Relaxed structures: Sr(001) on V-ended V2AlC(0001) (211 MAX structure)

The metal film is strained to fit the substrate, and the learned potential PET-MAD placed it. DFT then relaxed the substrate's upper half and the film's two nearest planes, with the rest of the film rigid.

The substrate's slab alone (30 Al, 30 C and 60 V atoms), relaxed in r2SCAN+rVV10:
120
Lattice="-8.6399 0 0 4.32 -12.4706 0 0 0 34.3258" pbc="T T F"
Al -4.319 -10.809 5.5
Al -1.439 -10.809 5.5
Al 1.441 -10.809 5.5
Al -2.879 -8.315 5.5
Al 0.001 -8.315 5.5
Al 2.881 -8.315 5.5
Al -4.319 -5.821 5.5
Al -1.439 -5.821 5.5
Al 1.441 -5.821 5.5
Al -5.759 -3.327 5.5
Al -2.879 -3.327 5.5
Al 0.001 -3.327 5.5
Al -7.199 -0.833 5.5
Al -4.319 -0.833 5.5
Al -1.439 -0.833 5.5
V -2.88 -11.639 7.651
V 0 -11.639 7.651
V 2.88 -11.639 7.651
V -4.32 -9.145 7.651
V -1.44 -9.145 7.651
V 1.44 -9.145 7.651
V -5.76 -6.651 7.651
V -2.88 -6.651 7.651
V 0 -6.651 7.651
V -4.32 -4.157 7.651
V -1.44 -4.157 7.651
V 1.44 -4.157 7.651
V -5.76 -1.663 7.651
V -2.88 -1.663 7.651
V 0 -1.663 7.651
C -2.88 -9.977 8.779
C 0 -9.977 8.779
C 2.88 -9.977 8.779
C -4.32 -7.482 8.779
C -1.44 -7.482 8.779
C 1.44 -7.482 8.779
C -5.76 -4.988 8.779
C -2.88 -4.988 8.779
C 0 -4.988 8.779
C -7.2 -2.494 8.779
C -4.32 -2.494 8.779
C -1.44 -2.494 8.779
C -5.76 0 8.779
C -2.88 0 8.779
C 0 0 8.779
V -4.32 -10.808 9.905
V -1.44 -10.808 9.905
V 1.44 -10.808 9.905
V -2.88 -8.314 9.905
V 0 -8.314 9.905
V 2.88 -8.314 9.905
V -4.32 -5.82 9.905
V -1.44 -5.82 9.905
V 1.44 -5.82 9.905
V -5.76 -3.326 9.905
V -2.88 -3.326 9.905
V 0 -3.326 9.905
V -7.2 -0.831 9.905
V -4.32 -0.831 9.905
V -1.44 -0.831 9.905
Al -2.88 -11.639 12.056
Al 0 -11.639 12.056
Al 2.88 -11.639 12.056
Al -4.32 -9.145 12.056
Al -1.44 -9.145 12.056
Al 1.44 -9.145 12.056
Al -5.76 -6.651 12.056
Al -2.88 -6.651 12.056
Al 0 -6.651 12.056
Al -4.32 -4.157 12.056
Al -1.44 -4.157 12.056
Al 1.44 -4.157 12.056
Al -5.76 -1.663 12.056
Al -2.88 -1.663 12.056
Al 0 -1.663 12.056
V -4.322 -10.809 14.214
V -1.442 -10.809 14.214
V 1.438 -10.809 14.214
V -2.882 -8.315 14.214
V -0.002 -8.315 14.214
V 2.878 -8.315 14.214
V -4.322 -5.821 14.214
V -1.442 -5.821 14.214
V 1.438 -5.821 14.214
V -5.762 -3.327 14.214
V -2.882 -3.327 14.214
V -0.002 -3.327 14.214
V -7.202 -0.833 14.214
V -4.322 -0.833 14.214
V -1.442 -0.833 14.214
C -2.882 -9.979 15.363
C -0.002 -9.979 15.363
C 2.878 -9.979 15.363
C -4.322 -7.485 15.363
C -1.442 -7.485 15.363
C 1.438 -7.485 15.363
C -5.762 -4.99 15.363
C -2.882 -4.99 15.363
C -0.002 -4.99 15.363
C -7.202 -2.496 15.363
C -4.322 -2.496 15.363
C -1.442 -2.496 15.363
C -5.762 -0.002 15.363
C -2.882 -0.002 15.363
C -0.002 -0.002 15.363
V -2.882 -11.642 16.409
V -0.002 -11.642 16.409
V 2.878 -11.642 16.409
V -4.322 -9.148 16.409
V -1.442 -9.148 16.409
V 1.438 -9.148 16.409
V -5.762 -6.653 16.409
V -2.882 -6.653 16.409
V -0.002 -6.653 16.409
V -4.322 -4.159 16.409
V -1.442 -4.159 16.409
V 1.438 -4.159 16.409
V -5.762 -1.665 16.409
V -2.882 -1.665 16.409
V -0.002 -1.665 16.409

The strained film alone (24 Sr atoms), relaxed in r2SCAN+rVV10:
24
Lattice="-8.6399 0 0 4.32 -12.4706 0 0 0 34.3258" pbc="T T F"
Sr -1.504 -11.03 18.602
Sr 2.816 -11.03 18.602
Sr -5.824 -6.872 18.602
Sr -1.504 -6.873 18.602
Sr -5.824 -2.716 18.602
Sr -1.504 -2.716 18.602
Sr -3.66 -8.945 21.643
Sr 0.66 -8.945 21.643
Sr -3.66 -4.788 21.643
Sr 0.66 -4.788 21.643
Sr -7.98 -0.631 21.643
Sr -3.66 -0.631 21.643
Sr -1.499 -11.02 24.764
Sr 2.821 -11.02 24.764
Sr -5.819 -6.863 24.764
Sr -1.499 -6.863 24.764
Sr -5.819 -2.706 24.764
Sr -1.499 -2.706 24.764
Sr -3.659 -8.942 27.797
Sr 0.661 -8.942 27.797
Sr -3.659 -4.785 27.797
Sr 0.661 -4.785 27.797
Sr -7.979 -0.628 27.797
Sr -3.659 -0.628 27.797
